Relaxed point defects in LaAlN2 (I-42d)

Each is one defect in a periodic cell, named by the atoms that it adds and removes. Nearby atoms may have rearranged, and its site needn't be the most stable one. Unless it was free, the lattice is the bulk crystal's, which may come from another functional.

One N vacancy (Al16La16N31, net moment 1 μB), relaxed in r2SCAN:
63
Lattice="5.5616 5.5616 -7.292 5.5616 5.5616 7.292 5.5616 -5.5616 7.292" pbc="T T T"
N 6.955 3.709 -4.563
La 5.582 5.548 -3.659
Al 2.788 2.783 -3.636
N 7.392 6.966 -2.715
La 5.553 2.766 -1.834
Al 8.35 5.56 -1.833
N 9.779 6.531 -0.998
N 9.737 0.922 -0.869
N 4.167 0.965 -0.882
N 6.968 4.618 -0.907
Al 5.559 0.008 0.004
La 8.349 2.8 0.011
Al 5.57 5.554 -0.005
Al 11.094 -0.028 0.099
N 6.529 1.39 0.912
N 4.614 4.16 0.894
N 10.134 9.625 0.859
N 10.134 4.279 0.964
Al 11.094 2.809 1.724
La 2.779 -0.036 1.811
La 8.349 -0.019 1.812
Al 5.559 2.773 1.819
Al 11.117 8.313 1.834
La 8.307 5.589 1.89
N 12.574 3.631 2.585
N 6.968 -1.837 2.73
N 4.167 1.816 2.705
N 9.737 1.858 2.692
N 6.924 3.732 2.758
N 9.779 7.373 2.821
Al 2.793 2.757 3.625
Al 8.337 2.787 3.636
La 11.146 5.51 3.613
La 5.553 0.015 3.657
N 3.72 -1.395 4.55
N 7.392 6.938 4.538
N 12.966 6.932 4.545
N 9.282 -1.385 4.565
N 7.405 1.411 4.57
N 9.271 4.182 4.563
La 5.582 -2.767 5.482
Al 8.343 0.012 5.468
La 5.585 2.833 5.502
La 11.09 2.758 5.47
Al 8.355 5.585 5.49
Al 13.899 5.555 5.479
N 6.955 -0.929 6.386
N 9.732 0.94 6.395
N 12.485 4.611 6.357
N 7.013 4.712 6.53
La 13.869 2.753 7.225
La 8.34 -2.744 7.304
Al 5.555 0.029 7.281
La 8.349 2.777 7.316
N 6.51 1.39 8.204
N 12.056 1.39 8.204
N 10.176 4.182 8.221
La 8.349 0.004 9.091
Al 11.132 2.788 9.12
N 9.732 1.84 10.012
La 11.09 0.023 10.937
Al 8.343 2.769 10.939
N 9.271 -1.401 11.844
